Relaxed surfaces of SrSn3Te4 (R-3m)

Miller indices refer to the conventional cell with roughly a = 4.5 Å, c = 44.6 Å. A slab's termination, or an adsorbate's site, needn't be the most stable one. Unless it was free, the lattice is the bulk crystal's, which may come from another functional.

A (01-18) slab (12 Sn, 4 Sr and 16 Te atoms), relaxed in r2SCAN+rVV10:
32
Lattice="4.5401 0 0 0 18.2401 0 0 0 25.2203" pbc="T T F"
Te 0 4.584 7.671
Te 0 0.071 7.796
Sr 2.27 6.959 7.805
Te 0 9.315 7.804
Te 0 13.83 7.834
Sn 2.27 2.377 7.946
Sn 2.27 11.666 7.978
Sn 2.27 16.156 7.995
Sn 0 9.261 10.783
Sn 0 13.746 10.777
Sn 0 18.207 10.795
Te 2.27 2.325 10.915
Sr 0 4.718 10.943
Te 2.27 11.574 10.928
Te 2.27 16.052 10.931
Te 2.27 7.096 11.051
Te 0 0.003 14.169
Sr 2.27 2.381 14.277
Te 0 4.774 14.305
Te 0 9.287 14.289
Te 0 13.765 14.292
Sn 2.27 7.131 14.425
Sn 2.27 11.593 14.443
Sn 2.27 16.078 14.437
Sn 0 9.182 17.225
Sn 0 13.672 17.242
Sn 0 4.721 17.274
Sr 0 0.14 17.416
Te 2.27 7.028 17.424
Te 2.27 11.509 17.387
Te 2.27 16.023 17.417
Te 2.27 2.515 17.55

A (01-15) slab (18 Sn, 6 Sr and 24 Te atoms), relaxed in r2SCAN+rVV10:
48
Lattice="9.0802 0 0 2.27 16.3007 0 0 0 26.2004" pbc="T T F"
Sn 6.802 4.049 8.114
Te 4.612 2.15 8.256
Te 9.057 2.153 8.26
Sn 6.844 0.099 8.715
Sn 4.444 15.955 8.791
Te 2.29 13.894 9.039
Te 6.788 13.893 9.014
Sr 9.084 11.606 9.535
Sr 4.538 11.601 9.572
Te 2.268 9.247 9.884
Te 6.818 9.248 9.884
Sn 4.533 7.122 10.52
Sn 9.1 7.119 10.518
Te 2.281 4.843 10.915
Te 6.813 4.829 10.974
Sn 4.48 2.696 11.173
Sn 9.168 2.734 11.16
Te 2.268 0.421 11.637
Te 6.814 0.454 11.672
Sn 6.862 14.647 11.939
Sn 2.239 14.63 12.191
Te 9.075 12.361 12.742
Te 4.543 12.358 12.766
Sr 2.27 9.978 13.1
Sr 6.81 9.978 13.1
Te 9.078 7.598 13.435
Te 4.546 7.596 13.459
Sn 2.301 5.326 14.009
Sn 6.758 5.309 14.261
Te 4.536 3.202 14.529
Te 9.083 3.234 14.563
Sn 2.182 0.922 15.041
Sn 6.87 0.96 15.027
Te 6.808 15.127 15.227
Te 2.259 15.113 15.285
Sn 4.521 12.837 15.682
Sn 9.088 12.835 15.68
Te 2.272 10.709 16.316
Te 6.802 10.708 16.316
Sr 9.082 8.355 16.629
Sr 4.536 8.35 16.666
Te 2.25 6.062 17.162
Te 6.832 6.063 17.186
Sn 9.176 4.002 17.41
Sn 4.506 3.556 17.485
Te 2.294 1.502 17.94
Te 6.738 1.505 17.944
Sn 6.818 15.907 18.086

A (0 1 -1 11) slab (24 Sn, 8 Sr and 32 Te atoms), relaxed in r2SCAN+rVV10:
64
Lattice="9.0802 0 0 2.27 20.7512 0 0 0 26.712" pbc="T T F"
Sn 9.076 16.271 8.006
Te 2.206 18.174 8.106
Te 6.866 18.175 8.103
Sn 9.072 20.236 8.499
Sn 2.279 0.029 8.579
Te 4.51 2.063 8.636
Te 9.129 2.064 8.619
Sr 2.279 4.396 9.102
Sr 6.825 4.355 9.105
Te 4.585 6.721 9.515
Te 9.067 6.748 9.531
Sn 6.882 8.81 10.011
Sn 2.152 8.987 10.047
Te 4.525 11.126 10.287
Te 9.095 11.133 10.28
Sn 2.324 13.163 10.702
Sn 6.642 13.311 10.727
Te 4.543 15.508 10.902
Te 9.067 15.551 10.91
Sn 2.246 17.702 11.046
Sn 6.779 17.663 11.042
Te 4.541 20.03 11.464
Te 9.087 20.003 11.499
Sr 4.548 1.625 11.875
Sr 9.08 1.619 11.861
Te 2.271 3.98 12.325
Te 6.822 3.969 12.321
Sn 4.547 6.081 12.486
Sn 9.089 6.094 12.717
Te 2.275 8.407 13.004
Te 6.812 8.416 13.006
Sn 9.078 10.65 13.335
Sn 4.542 10.629 13.377
Te 2.265 12.872 13.708
Te 6.808 12.863 13.706
Sn 4.532 15.186 13.995
Sn 9.073 15.199 14.226
Te 2.269 17.3 14.387
Te 6.799 17.31 14.391
Sr 9.072 19.654 14.837
Sr 4.54 19.661 14.851
Te 9.079 1.249 15.248
Te 4.534 1.276 15.213
Sn 2.294 3.578 15.666
Sn 6.841 3.616 15.67
Te 4.553 5.729 15.802
Te 9.078 5.771 15.811
Sn 6.978 7.969 15.985
Sn 2.216 8.116 16.011
Te 4.526 10.146 16.432
Te 9.096 10.153 16.425
Sn 2.388 12.292 16.665
Sn 6.739 12.47 16.701
Te 4.554 14.532 17.181
Te 9.035 14.558 17.198
Sr 2.261 16.883 17.61
Sr 6.795 16.924 17.607
Sn 9.071 0.5 18.133
Te 4.491 19.215 18.093
Te 9.11 19.216 18.076
Sn 4.548 1.044 18.213
Te 2.334 3.105 18.606
Te 6.755 3.104 18.609
Sn 4.544 5.008 18.706

A (0001) slab (6 Sn, 2 Sr and 8 Te atoms), relaxed in r2SCAN+rVV10:
16
Lattice="4.5401 0 0 0 7.8637 0 0 0 30.3254" pbc="T T F"
Sn 0 7.779 8.067
Te 0 5.264 9.448
Te 2.27 1.3 9.471
Sn 2.27 6.47 11.115
Sn 0 2.512 11.514
Te 2.27 3.916 13.141
Te 0 0.003 13.156
Sr 2.27 1.311 15.163
Sr 0 5.242 15.163
Te 0 2.618 17.169
Te 2.27 6.569 17.184
Sn 0 0.109 18.811
Sn 2.27 4.015 19.211
Te 2.27 1.322 20.855
Te 0 5.221 20.878
Sn 0 2.706 22.259
